Relaxed point defects in SrBaSi3Ge (Pnma)

Each is one defect in a periodic cell, named by the atoms that it adds and removes. Nearby atoms may have rearranged, and its site needn't be the most stable one. Unless it was free, the lattice is the bulk crystal's, which may come from another functional.

Ge in place of one Ba atom (Ba7Ge9Si24Sr8, charge +4), loosely relaxed in r2SCAN:
48
Lattice="8.77 -6.6631 0 8.77 6.6631 0 0 0 11.3987" pbc="T T T"
Ge 7.014 -1.625 0.609
Ge 6.244 1.135 0.587
Ge 7.408 4.121 0.784
Si 3.703 1.572 1.079
Ba 7.39 -4.966 1.197
Si 12.111 1.927 1.288
Si 9.923 2.933 1.647
Si 10.605 -3.808 1.74
Si 1.761 0.431 1.788
Si 10.344 0.428 1.783
Sr 12.996 -1.44 2.195
Sr 4.229 -1.745 2.328
Si 6.228 2.902 2.945
Si 6.489 0.546 3.224
Si 8.611 1.585 3.163
Sr 8.768 -1.785 3.553
Sr 8.678 5.155 3.648
Si 14.949 0.509 4.146
Si 6.189 -3.773 4.181
Ba 3.036 1.696 4.649
Si 8.16 -4.973 4.835
Ba 11.843 1.682 4.787
Ge 7.31 2.26 5.089
Ge 2.658 -1.662 5.296
Ge 11.57 -1.639 5.316
Ge 14.92 1.674 6.326
Si 9.519 -1.691 6.787
Ba 5.864 -1.643 6.768
Ba 14.684 -1.629 6.848
Si 9.458 5.05 6.833
Si 11.505 -2.865 7.45
Si 2.689 -0.454 7.428
Si 11.47 -0.46 7.473
Si 11.435 3.816 7.45
Sr 8.889 -4.987 8.039
Sr 8.918 1.65 7.988
Sr 4.364 1.584 9.297
Sr 13.132 1.664 9.384
Si 6.931 -0.481 9.82
Si 6.896 -2.907 9.86
Si 6.849 3.619 9.89
Si 15.514 -0.645 10.343
Si 13.563 -1.903 10.362
Ba 10.071 -1.729 10.397
Ba 10.213 4.992 10.358
Si 4.965 -1.703 10.523
Ge 10.467 -5.052 11.021
Ge 10.147 1.58 11.063

Ge in place of one Ba atom (Ba7Ge9Si24Sr8, charge -2), relaxed in r2SCAN:
48
Lattice="8.77 -6.6631 0 8.77 6.6631 0 0 0 11.3987" pbc="T T T"
Ge 7.882 0.902 0.268
Ge 7.109 -1.702 0.516
Ge 7.06 4.956 0.495
Si 12.415 1.32 0.953
Ba 7.313 -5.009 1.052
Si 3.746 1.647 1.088
Si 10.699 2.902 1.59
Si 10.527 -3.789 1.7
Si 1.728 0.497 1.714
Si 10.212 0.601 1.735
Sr 4.319 -1.571 2.245
Sr 13.068 -1.718 2.258
Sr 8.568 -1.534 3.408
Sr 8.62 4.876 3.403
Si 6.131 -3.81 4.042
Si 14.923 0.453 4.045
Si 6.138 0.514 4.066
Si 6.154 2.856 4.076
Ba 11.693 1.651 4.613
Si 8.098 -4.992 4.734
Ba 2.965 1.663 4.68
Si 8.087 1.665 4.805
Ge 2.628 -1.666 5.2
Ge 11.366 -1.685 5.207
Ge 14.843 1.653 6.193
Ge 6.052 1.67 6.264
Si 9.359 -1.682 6.682
Si 9.372 5.001 6.664
Ba 5.79 -1.654 6.776
Ba 14.538 -1.688 6.82
Si 11.316 3.788 7.348
Si 11.327 -2.874 7.379
Si 2.575 -0.48 7.362
Si 11.312 -0.475 7.354
Sr 8.833 -5.014 7.975
Sr 8.793 1.646 8.04
Sr 13.233 1.683 9.185
Sr 4.618 1.659 9.307
Si 7.068 -0.538 9.623
Si 7.018 -2.96 9.75
Si 15.754 -0.416 9.755
Si 7.076 3.804 9.772
Si 5.104 -1.671 10.443
Ba 10.308 -1.663 10.392
Si 13.845 -1.689 10.413
Ba 10.175 5.065 10.358
Ge 10.399 1.738 10.856
Ge 10.519 -4.987 10.959

Ge in place of one Ba atom (Ba7Ge9Si24Sr8, charge +1, atomic moments summing to 0.4 μB), loosely relaxed in r2SCAN:
48
Lattice="8.77 -6.6631 0 8.77 6.6631 0 0 0 11.3987" pbc="T T T"
Ge 7.108 -1.667 0.502
Ge 7.104 4.977 0.506
Ba 7.526 -5.006 1.046
Si 3.852 1.66 1.079
Si 10.622 -3.813 1.687
Si 10.678 0.431 1.658
Si 1.857 0.464 1.688
Si 10.661 2.86 1.664
Si 8.685 1.619 2.191
Sr 13.133 -1.763 2.257
Sr 4.376 -1.569 2.259
Sr 8.741 -1.623 3.402
Sr 8.742 4.95 3.394
Si 6.295 0.525 3.885
Si 6.229 -3.794 3.994
Si 14.999 0.466 3.98
Si 6.23 2.885 3.975
Si 8.185 -5 4.681
Ba 2.972 1.663 4.652
Ba 11.858 1.66 4.673
Si 8.258 1.764 4.65
Ge 2.741 -1.655 5.205
Ge 11.503 -1.674 5.204
Ge 6.235 1.623 6.084
Ge 14.931 1.655 6.139
Ba 5.9 -1.669 6.74
Si 9.482 -1.706 6.66
Ba 14.669 -1.673 6.742
Si 9.488 5.041 6.659
Si 11.472 -2.867 7.359
Si 2.709 -0.471 7.369
Si 11.426 -0.486 7.357
Si 11.428 3.812 7.353
Sr 8.937 -5.006 7.939
Sr 8.956 1.655 7.901
Sr 13.25 1.659 9.104
Sr 4.595 1.652 9.29
Si 7.085 -2.911 9.774
Si 7.029 -0.449 9.765
Si 15.85 -0.437 9.779
Si 7.029 3.754 9.773
Ba 10.278 -1.711 10.341
Ba 10.276 5.02 10.345
Si 5.093 -1.698 10.422
Si 13.863 -1.654 10.422
Ge 10.617 -5.008 10.947
Ge 10.359 1.655 10.966
Ge 7.738 1.652 11.226

Ge in place of one Ba atom (Ba7Ge9Si24Sr8, charge +3, atomic moments summing to 0.4 μB), loosely relaxed in r2SCAN:
48
Lattice="8.77 -6.6631 0 8.77 6.6631 0 0 0 11.3987" pbc="T T T"
Ge 6.997 -1.691 0.605
Ge 6.275 1.333 0.593
Ge 7.049 4.682 0.625
Ba 7.309 -5.05 1.126
Si 3.718 1.594 1.062
Si 12.247 1.729 1.34
Si 10.594 -3.815 1.736
Si 1.786 0.431 1.75
Si 10.181 2.908 1.739
Si 10.334 0.401 1.791
Sr 4.248 -1.767 2.334
Sr 13.014 -1.553 2.308
Si 6.477 0.614 3.106
Si 8.604 1.658 3.108
Si 6.376 2.955 3.437
Sr 8.665 -1.775 3.529
Sr 8.682 5.159 3.536
Si 14.926 0.487 4.142
Si 6.168 -3.797 4.175
Ba 2.927 1.656 4.668
Si 8.132 -5 4.829
Ba 11.804 1.652 4.815
Ge 2.69 -1.694 5.277
Ge 11.454 -1.676 5.285
Ge 7.656 2.003 5.284
Ge 14.898 1.644 6.322
Si 9.435 -1.715 6.747
Si 9.43 4.959 6.721
Ba 5.832 -1.674 6.823
Ba 14.628 -1.708 6.776
Si 11.416 -2.898 7.429
Si 2.612 -0.487 7.426
Si 11.408 3.792 7.445
Si 11.404 -0.519 7.458
Sr 8.846 -5.031 8.043
Sr 8.936 1.593 8.169
Sr 13.14 1.621 9.341
Sr 4.372 1.652 9.281
Si 6.933 -2.883 9.826
Si 6.889 3.727 9.802
Si 15.693 -0.513 9.889
Si 6.855 -0.43 9.901
Ba 10.114 -1.72 10.405
Ba 10.119 4.977 10.382
Si 4.948 -1.786 10.532
Si 13.739 -1.67 10.527
Ge 10.479 -5.041 11.004
Ge 10.239 1.615 11.117

Ge in place of one Ba atom (Ba7Ge9Si24Sr8, charge -1, atomic moments summing to 0.4 μB), relaxed in r2SCAN:
48
Lattice="8.77 -6.6631 0 8.77 6.6631 0 0 0 11.3987" pbc="T T T"
Ge 7.886 0.982 0.264
Ge 7.079 -1.669 0.52
Ge 7.062 4.928 0.494
Si 12.392 1.286 0.938
Ba 7.318 -5.041 1.04
Si 3.728 1.659 1.091
Si 10.71 2.905 1.587
Si 10.506 -3.788 1.711
Si 1.717 0.498 1.719
Si 10.201 0.604 1.714
Sr 13.087 -1.76 2.256
Sr 4.297 -1.548 2.259
Sr 8.625 4.87 3.405
Sr 8.58 -1.587 3.46
Si 6.141 -3.815 4.025
Si 14.927 0.45 4.036
Si 6.14 0.496 4.067
Si 6.154 2.842 4.086
Ba 11.71 1.655 4.631
Si 8.106 -4.998 4.723
Ba 2.966 1.665 4.682
Si 8.088 1.648 4.787
Ge 2.622 -1.666 5.207
Ge 11.373 -1.672 5.216
Ge 14.851 1.657 6.181
Ge 6.059 1.65 6.265
Si 9.366 -1.677 6.697
Si 9.375 5 6.673
Ba 5.773 -1.656 6.754
Ba 14.552 -1.691 6.806
Si 11.341 -2.862 7.379
Si 2.575 -0.475 7.366
Si 11.323 -0.47 7.365
Si 11.329 3.799 7.361
Sr 8.846 -5.013 7.96
Sr 8.828 1.672 7.967
Sr 13.241 1.658 9.155
Sr 4.573 1.676 9.303
Si 7.066 -0.52 9.671
Si 7.031 -2.917 9.776
Si 15.76 -0.444 9.758
Si 7.062 3.787 9.764
Ba 10.312 -1.664 10.399
Si 13.841 -1.701 10.418
Si 5.083 -1.624 10.442
Ba 10.168 5.064 10.363
Ge 10.407 1.737 10.854
Ge 10.501 -4.984 10.966

Ge in place of one Ba atom (Ba7Ge9Si24Sr8, charge -3, atomic moments summing to 0.4 μB), relaxed in r2SCAN:
48
Lattice="8.77 -6.6631 0 8.77 6.6631 0 0 0 11.3987" pbc="T T T"
Ge 7.058 -1.515 0.43
Ge 7.063 4.968 0.482
Ba 7.383 -4.973 1.082
Si 3.775 1.634 1.085
Si 12.748 1.842 1.241
Si 10.795 0.494 1.623
Si 10.609 2.836 1.637
Si 10.551 -3.816 1.709
Si 1.76 0.465 1.716
Sr 13.114 -1.731 2.244
Sr 4.328 -1.643 2.231
Sr 8.653 -1.464 3.351
Sr 8.619 4.847 3.412
Si 14.96 0.433 4.049
Si 6.194 -3.838 4.055
Si 6.129 0.487 4.058
Si 6.147 2.831 4.071
Ba 2.963 1.642 4.69
Ba 11.698 1.647 4.684
Si 8.141 -5.047 4.781
Si 8.081 1.64 4.784
Ge 2.617 -1.674 5.214
Ge 11.401 -1.693 5.212
Ge 14.856 1.622 6.21
Ge 6.056 1.643 6.257
Si 9.358 -1.691 6.652
Si 9.363 4.976 6.676
Ba 5.785 -1.702 6.761
Ba 14.55 -1.692 6.856
Si 11.313 -2.889 7.371
Si 2.554 -0.499 7.386
Si 11.306 -0.486 7.369
Si 11.312 3.767 7.365
Sr 8.799 -5.035 8.035
Sr 8.793 1.644 8.019
Sr 4.595 1.635 9.283
Sr 13.125 1.666 9.354
Si 6.991 -0.529 9.508
Si 6.999 -3.006 9.765
Si 15.743 -0.368 9.773
Si 7.049 3.755 9.785
Si 5.063 -1.724 10.367
Ba 10.179 -1.694 10.359
Si 13.838 -1.69 10.406
Ba 10.171 4.992 10.384
Ge 10.542 -5.014 10.965
Ge 10.074 1.618 10.964
Ge 7.473 1.277 11.256

Ge in place of one Sr atom (Ba8Ge9Si24Sr7, charge +2), loosely relaxed in r2SCAN:
48
Lattice="8.77 -6.6631 0 8.77 6.6631 0 0 0 11.3987" pbc="T T T"
Ge 6.907 -1.614 0.491
Ge 6.918 4.95 0.482
Ba 7.105 -4.981 0.851
Ba 7.279 1.662 1.065
Si 12.502 1.654 1.051
Si 3.557 1.715 1.385
Si 10.516 0.5 1.683
Si 10.561 2.893 1.669
Si 10.374 -3.714 1.907
Si 1.576 0.493 1.954
Sr 4.263 -1.585 2.267
Sr 13.023 -1.632 2.293
Sr 8.578 4.872 3.208
Sr 8.727 -1.471 3.5
Si 8.751 -5.222 3.888
Si 15.22 0.471 4.034
Si 6.159 2.928 4.145
Si 6.808 -3.868 4.241
Si 6.381 0.569 4.169
Ba 11.805 1.684 4.615
Ba 3.172 1.793 4.842
Si 8.2 2.009 4.954
Ge 2.713 -1.67 5.188
Ge 11.438 -1.557 5.25
Ge 8.832 -6.335 6.125
Si 9.293 4.376 6.177
Ge 15.363 1.534 6.324
Ge 6.155 1.734 6.327
Si 9.415 -1.525 6.702
Ba 5.93 -1.66 6.799
Ba 14.478 -1.663 6.824
Si 2.238 -0.363 7.221
Si 11.312 -2.74 7.409
Si 11.396 -0.338 7.378
Si 11.214 3.944 7.444
Sr 8.839 1.59 8.12
Sr 13.246 1.683 9.161
Sr 4.278 1.701 9.291
Si 6.827 -2.789 9.743
Si 15.606 -0.527 9.735
Si 6.898 3.748 9.745
Si 6.862 -0.401 9.763
Ba 10.051 -1.71 10.321
Si 13.665 -1.779 10.438
Si 4.87 -1.55 10.42
Ba 10.022 5.1 10.417
Ge 10.522 1.688 10.945
Ge 10.324 -4.972 11.217

Ge in place of one Sr atom (Ba8Ge9Si24Sr7, charge +4), loosely relaxed in r2SCAN:
48
Lattice="8.77 -6.6631 0 8.77 6.6631 0 0 0 11.3987" pbc="T T T"
Ge 6.755 4.967 0.397
Ge 6.941 -1.615 0.484
Ba 7.093 -4.964 0.855
Ba 7.248 1.659 1.07
Si 12.487 1.694 1.058
Si 3.548 1.694 1.366
Si 10.515 0.524 1.722
Si 10.528 2.912 1.674
Si 10.367 -3.741 1.943
Si 1.576 0.466 1.944
Sr 4.283 -1.607 2.229
Sr 12.987 -1.642 2.265
Sr 8.553 4.885 3.181
Sr 8.8 -1.466 3.609
Si 8.775 -5.192 3.878
Si 15.245 0.514 4.037
Si 6.173 2.906 4.133
Si 6.448 0.553 4.195
Si 6.833 -3.829 4.253
Ba 11.889 1.73 4.57
Ba 3.241 1.687 4.763
Si 8.219 2.053 5
Ge 2.71 -1.687 5.154
Ge 11.607 -1.625 5.411
Ge 8.876 -6.302 6.118
Si 9.306 4.372 6.154
Ge 15.397 1.566 6.338
Ge 6.15 1.73 6.335
Ba 5.848 -1.657 6.826
Ba 14.659 -1.668 6.795
Si 9.326 -1.475 7.002
Si 2.279 -0.373 7.197
Si 11.092 -2.944 7.342
Si 11.317 -0.273 7.347
Si 11.229 3.925 7.405
Sr 8.805 1.667 8.167
Sr 13.248 1.743 9.169
Sr 4.268 1.631 9.282
Si 6.9 -2.801 9.739
Si 15.564 -0.504 9.689
Si 6.839 3.743 9.699
Si 6.903 -0.389 9.771
Si 13.56 -1.786 10.182
Si 4.919 -1.576 10.371
Ba 10.02 5.107 10.375
Ba 10.034 -1.703 10.492
Ge 10.505 1.685 10.965
Ge 10.306 -4.967 11.226

Ge in place of one Sr atom (Ba8Ge9Si24Sr7, charge -2), relaxed in r2SCAN:
48
Lattice="8.77 -6.6631 0 8.77 6.6631 0 0 0 11.3987" pbc="T T T"
Ge 6.978 -1.63 0.514
Ge 6.981 4.967 0.511
Si 3.747 1.667 1.001
Ba 7.316 1.667 1.04
Si 12.53 1.658 1.019
Ba 7.366 -5.001 1.061
Si 10.542 0.471 1.644
Si 10.549 2.864 1.641
Si 10.56 -3.803 1.689
Si 1.792 0.479 1.693
Sr 4.267 -1.653 2.287
Sr 13.038 -1.671 2.288
Sr 8.677 -1.654 3.425
Sr 8.676 4.994 3.422
Si 6.191 0.473 4.054
Si 6.194 2.859 4.058
Si 6.327 -3.817 4.212
Si 15.05 0.47 4.207
Ba 3.001 1.664 4.603
Ba 11.798 1.666 4.621
Si 8.355 -5.047 4.657
Si 8.156 1.661 4.746
Ge 2.641 -1.714 5.203
Ge 11.411 -1.61 5.206
Ge 6.138 1.663 6.206
Ge 15.29 1.653 6.403
Si 9.359 -1.449 6.618
Si 9.362 4.791 6.613
Ba 14.495 -1.681 6.825
Ba 5.739 -1.647 6.823
Ge 9.456 -5.008 7.251
Si 11.09 -2.985 7.254
Si 2.335 -0.351 7.259
Si 11.355 -0.407 7.384
Si 11.351 3.741 7.384
Sr 8.877 1.669 7.975
Sr 4.394 1.667 9.143
Sr 13.249 1.663 9.125
Si 6.952 -0.474 9.75
Si 6.878 -2.872 9.786
Si 15.666 -0.459 9.774
Si 6.947 3.804 9.752
Ba 10.121 -1.767 10.259
Ba 10.119 5.109 10.267
Si 13.731 -1.721 10.453
Si 4.956 -1.584 10.458
Ge 10.497 -4.996 10.931
Ge 10.545 1.667 10.901

Ge in place of one Sr atom (Ba8Ge9Si24Sr7, charge +3, atomic moments summing to 0.4 μB), loosely relaxed in r2SCAN:
48
Lattice="8.77 -6.6631 0 8.77 6.6631 0 0 0 11.3987" pbc="T T T"
Ge 6.85 4.958 0.439
Ge 6.921 -1.615 0.49
Ba 7.099 -4.968 0.851
Ba 7.267 1.656 1.07
Si 12.493 1.672 1.064
Si 3.552 1.702 1.377
Si 10.512 0.507 1.702
Si 10.539 2.897 1.674
Si 10.37 -3.731 1.925
Si 1.576 0.476 1.945
Sr 4.272 -1.6 2.25
Sr 13.004 -1.636 2.266
Sr 8.566 4.874 3.194
Sr 8.756 -1.47 3.539
Si 8.76 -5.207 3.881
Si 15.231 0.488 4.036
Si 6.165 2.913 4.135
Si 6.812 -3.853 4.242
Si 6.409 0.557 4.18
Ba 11.827 1.7 4.585
Ba 3.207 1.74 4.802
Si 8.207 2.024 4.972
Ge 2.713 -1.677 5.173
Ge 11.51 -1.585 5.323
Ge 8.844 -6.318 6.119
Si 9.296 4.379 6.166
Ge 15.376 1.551 6.332
Ge 6.152 1.731 6.329
Ba 5.898 -1.656 6.815
Ba 14.581 -1.668 6.805
Si 9.397 -1.48 6.826
Si 2.252 -0.364 7.208
Si 11.254 -2.813 7.397
Si 11.375 -0.307 7.385
Si 11.217 3.939 7.426
Sr 8.818 1.626 8.142
Sr 13.251 1.725 9.178
Sr 4.275 1.661 9.291
Si 6.86 -2.792 9.742
Si 15.584 -0.516 9.712
Si 6.864 3.744 9.722
Si 6.874 -0.396 9.77
Si 13.61 -1.778 10.311
Ba 10.031 -1.707 10.41
Si 4.889 -1.566 10.402
Ba 10.024 5.097 10.402
Ge 10.515 1.683 10.957
Ge 10.314 -4.969 11.221

Ge in place of one Sr atom (Ba8Ge9Si24Sr7, charge -1, atomic moments summing to 0.4 μB), relaxed in r2SCAN:
48
Lattice="8.77 -6.6631 0 8.77 6.6631 0 0 0 11.3987" pbc="T T T"
Ge 6.975 -1.637 0.5
Ge 6.979 4.973 0.498
Ba 7.354 -4.999 1.033
Si 3.739 1.664 1.04
Ba 7.315 1.665 1.036
Si 12.54 1.658 1.03
Si 10.544 -3.802 1.693
Si 1.773 0.474 1.695
Si 10.553 0.471 1.658
Si 10.56 2.862 1.656
Sr 13.045 -1.678 2.274
Sr 4.274 -1.649 2.272
Sr 8.673 -1.633 3.411
Sr 8.672 4.969 3.41
Si 6.197 0.474 4.054
Si 6.197 2.859 4.058
Si 6.337 -3.807 4.198
Si 15.083 0.467 4.189
Ba 3.026 1.663 4.603
Ba 11.806 1.663 4.631
Si 8.34 -5.023 4.71
Si 8.158 1.664 4.75
Ge 2.632 -1.705 5.191
Ge 11.402 -1.622 5.195
Ge 6.137 1.664 6.208
Ge 15.207 1.653 6.377
Si 9.348 -1.471 6.597
Si 9.348 4.812 6.592
Ba 14.514 -1.689 6.814
Ba 5.754 -1.639 6.813
Ge 9.353 -5.007 7.259
Si 11.12 -2.953 7.263
Si 2.358 -0.38 7.266
Si 11.351 -0.464 7.388
Si 11.346 3.796 7.384
Sr 8.874 1.666 7.976
Sr 4.407 1.666 9.161
Sr 13.277 1.664 9.158
Si 6.96 -0.463 9.746
Si 6.956 3.794 9.748
Si 6.895 -2.857 9.761
Si 15.678 -0.474 9.754
Ba 10.122 -1.742 10.309
Ba 10.123 5.08 10.312
Si 13.734 -1.731 10.436
Si 4.96 -1.58 10.436
Ge 10.498 -4.997 10.94
Ge 10.552 1.666 10.916

Ge in place of one Si atom (Ba8Ge9Si23Sr8, charge +2), relaxed in r2SCAN:
48
Lattice="8.77 -6.6631 0 8.77 6.6631 0 0 0 11.3987" pbc="T T T"
Ge 7.072 -1.671 0.455
Ge 7.059 4.995 0.46
Ba 7.378 1.657 1.017
Si 12.491 1.651 1.016
Ba 7.24 -5.003 1.057
Ge 3.883 1.678 1.148
Si 10.567 -3.779 1.666
Si 1.807 0.442 1.664
Si 10.527 0.462 1.668
Si 10.536 2.863 1.662
Sr 4.287 -1.716 2.237
Sr 13.05 -1.621 2.24
Sr 8.669 -1.667 3.469
Sr 8.674 4.995 3.471
Si 6.172 -3.801 4.035
Si 6.147 0.45 4.019
Si 14.942 0.46 4.032
Si 6.139 2.88 4.021
Si 8.106 1.675 4.64
Ba 11.709 1.658 4.637
Si 8.138 -5.006 4.657
Ba 2.916 1.656 4.661
Ge 2.689 -1.67 5.228
Ge 11.452 -1.669 5.226
Ge 6.028 1.66 6.135
Ge 14.878 1.659 6.167
Si 9.401 -1.689 6.705
Si 9.408 5.004 6.7
Ba 5.807 -1.678 6.758
Ba 14.581 -1.656 6.764
Si 11.371 -2.866 7.37
Si 2.602 -0.477 7.375
Si 11.357 -0.465 7.355
Si 11.368 3.786 7.355
Sr 8.873 -5.005 7.914
Sr 8.844 1.662 7.905
Sr 4.486 1.66 9.151
Sr 13.262 1.66 9.161
Si 7.029 -2.884 9.714
Si 6.971 -0.475 9.73
Si 15.806 -0.462 9.711
Si 6.972 3.802 9.732
Ba 10.234 -1.645 10.342
Ba 10.223 4.968 10.341
Si 5.034 -1.757 10.362
Si 13.805 -1.573 10.372
Ge 10.487 1.66 10.92
Ge 10.433 -5.005 10.974

Si in place of one Ba atom (Ba7Ge8Si25Sr8, charge +2), relaxed in r2SCAN:
48
Lattice="8.77 -6.6631 0 8.77 6.6631 0 0 0 11.3987" pbc="T T T"
Ge 7.053 4.87 0.446
Ge 7.001 -1.846 0.645
Si 8.06 0.55 0.776
Si 12.243 1.359 0.822
Ba 7.346 -5.133 1.045
Si 3.745 1.602 1.113
Si 10.531 -3.813 1.709
Si 1.708 0.473 1.72
Si 10.307 0.48 1.85
Si 10.552 2.829 1.768
Sr 13.095 -1.78 2.221
Sr 4.213 -1.61 2.299
Si 6.765 0.742 2.843
Sr 8.677 -1.853 3.509
Sr 8.583 4.871 3.452
Si 6.11 -3.8 4.008
Si 14.837 0.474 4.04
Si 6.024 2.647 3.978
Si 8.051 -5.034 4.717
Ba 2.736 1.673 4.7
Ba 11.707 1.681 4.735
Si 8.042 1.256 4.809
Ge 2.726 -1.63 5.243
Ge 11.43 -1.64 5.24
Ge 6.091 1.696 6.155
Ge 14.827 1.703 6.194
Si 9.394 -1.658 6.695
Si 9.448 5.112 6.665
Ba 5.855 -1.624 6.755
Ba 14.574 -1.619 6.777
Si 11.371 -2.838 7.394
Si 11.335 -0.453 7.389
Si 2.659 -0.419 7.416
Si 11.381 3.864 7.405
Sr 8.863 1.728 7.895
Sr 8.858 -4.967 7.981
Sr 13.236 1.671 9.148
Sr 4.534 1.786 9.308
Si 7.054 3.864 9.644
Si 15.76 -0.406 9.747
Si 7.116 -2.69 9.765
Si 7.008 -0.304 10.021
Ba 10.358 -1.664 10.399
Si 13.835 -1.661 10.372
Ba 10.161 5.058 10.396
Si 5.062 -1.561 10.533
Ge 10.51 -4.992 10.975
Ge 10.045 1.75 11.042

Si in place of one Ba atom (Ba7Ge8Si25Sr8, charge -2), relaxed in r2SCAN:
48
Lattice="8.77 -6.6631 0 8.77 6.6631 0 0 0 11.3987" pbc="T T T"
Si 7.903 0.943 0.047
Ge 7.135 -1.565 0.526
Ge 7.103 4.972 0.492
Si 12.241 1.115 0.953
Ba 7.303 -4.984 1.061
Si 3.731 1.641 1.149
Si 10.743 2.926 1.515
Si 10.514 -3.783 1.735
Si 1.7 0.504 1.74
Si 9.873 0.748 1.732
Sr 4.322 -1.543 2.241
Sr 13.133 -1.804 2.262
Sr 8.639 4.839 3.386
Sr 8.585 -1.599 3.498
Si 6.123 -3.828 4.045
Si 14.925 0.434 4.056
Si 6.139 0.485 4.093
Si 6.18 2.828 4.099
Ba 11.67 1.617 4.56
Si 8.091 -5.009 4.748
Ba 2.979 1.654 4.705
Si 8.103 1.621 4.805
Ge 2.642 -1.689 5.178
Ge 11.391 -1.699 5.236
Ge 14.825 1.645 6.199
Ge 6.065 1.654 6.286
Si 9.383 4.989 6.641
Si 9.382 -1.688 6.729
Ba 5.781 -1.667 6.79
Ba 14.565 -1.698 6.837
Si 2.584 -0.496 7.34
Si 11.32 3.768 7.326
Si 11.357 -2.879 7.41
Si 11.34 -0.478 7.374
Sr 8.841 -5.003 7.986
Sr 8.813 1.642 8.024
Sr 13.215 1.694 9.223
Sr 4.687 1.66 9.397
Si 7.126 -0.556 9.583
Si 7.056 -2.965 9.805
Si 15.763 -0.386 9.765
Si 7.14 3.814 9.777
Ba 10.201 5.099 10.33
Si 5.139 -1.651 10.441
Si 13.887 -1.714 10.417
Ba 10.346 -1.642 10.437
Ge 10.356 1.751 10.796
Ge 10.531 -4.972 10.989

Si in place of one Ba atom (Ba7Ge8Si25Sr8, charge +1, atomic moments summing to 0.4 μB), relaxed in r2SCAN:
48
Lattice="8.77 -6.6631 0 8.77 6.6631 0 0 0 11.3987" pbc="T T T"
Ge 7.048 4.881 0.465
Ge 7.023 -1.832 0.653
Si 8.042 0.61 0.688
Si 12.288 1.319 0.844
Ba 7.319 -5.101 1.054
Si 3.739 1.61 1.12
Si 10.522 -3.81 1.713
Si 1.704 0.475 1.729
Si 10.602 2.838 1.729
Si 10.292 0.495 1.844
Sr 13.076 -1.743 2.237
Sr 4.238 -1.598 2.296
Si 6.803 0.787 2.783
Sr 8.593 4.852 3.441
Sr 8.661 -1.799 3.476
Si 6.049 2.681 3.958
Si 6.119 -3.786 4.055
Si 14.858 0.481 4.065
Si 8.062 -5.021 4.742
Ba 2.749 1.674 4.705
Ba 11.71 1.675 4.714
Si 8.053 1.306 4.765
Ge 11.417 -1.656 5.242
Ge 2.722 -1.633 5.246
Ge 6.06 1.668 6.112
Ge 14.832 1.699 6.222
Si 9.39 -1.688 6.694
Si 9.435 5.093 6.665
Ba 5.86 -1.61 6.818
Ba 14.559 -1.634 6.8
Si 11.372 -2.844 7.408
Si 11.317 -0.455 7.384
Si 2.639 -0.43 7.42
Si 11.37 3.852 7.404
Sr 8.824 1.724 7.89
Sr 8.849 -4.975 8
Sr 13.232 1.67 9.167
Sr 4.55 1.762 9.322
Si 7.043 3.842 9.684
Si 7.076 -2.76 9.788
Si 15.757 -0.42 9.754
Si 7.016 -0.345 9.953
Ba 10.33 -1.665 10.404
Si 13.828 -1.659 10.39
Ba 10.162 5.056 10.404
Si 5.068 -1.597 10.531
Ge 10.502 -4.997 10.982
Ge 10.119 1.755 11.005

Si in place of one Ba atom (Ba7Ge8Si25Sr8, charge -1, atomic moments summing to 0.4 μB), loosely relaxed in r2SCAN:
48
Lattice="8.77 -6.6631 0 8.77 6.6631 0 0 0 11.3987" pbc="T T T"
Ge 7.132 -1.71 0.507
Ge 7.138 5.004 0.506
Ba 7.55 -5.017 1.121
Si 3.873 1.627 1.14
Si 10.836 0.463 1.538
Si 10.759 2.846 1.547
Si 10.646 -3.827 1.721
Si 1.859 0.454 1.726
Si 8.773 1.596 1.965
Sr 13.169 -1.81 2.267
Sr 4.387 -1.574 2.266
Sr 8.721 -1.522 3.388
Sr 8.709 4.8 3.393
Si 6.232 -3.813 4.036
Si 15.007 0.437 4.034
Si 6.109 0.463 4.117
Si 6.13 2.81 4.113
Si 8.158 1.619 4.435
Ba 11.835 1.639 4.642
Si 8.178 -5.017 4.74
Ba 2.961 1.636 4.72
Ge 2.71 -1.689 5.191
Ge 11.493 -1.687 5.199
Ge 14.914 1.64 6.184
Ge 6.155 1.64 6.282
Si 9.463 -1.706 6.65
Si 9.458 5 6.652
Ba 5.882 -1.68 6.826
Ba 14.654 -1.7 6.838
Si 11.405 -0.49 7.348
Si 11.398 3.77 7.335
Si 11.438 -2.879 7.361
Si 2.674 -0.506 7.359
Sr 8.908 1.642 7.853
Sr 8.905 -5.023 7.999
Sr 13.196 1.645 9.172
Sr 4.688 1.638 9.345
Si 7.08 -3.036 9.807
Si 7.11 -0.5 9.784
Si 15.836 -0.34 9.803
Si 7.116 3.763 9.812
Ba 10.267 -1.725 10.337
Ba 10.261 5.021 10.325
Si 5.135 -1.733 10.427
Si 13.907 -1.655 10.431
Ge 10.302 1.649 10.837
Ge 10.656 -5.022 10.976
Si 7.704 1.603 11.108
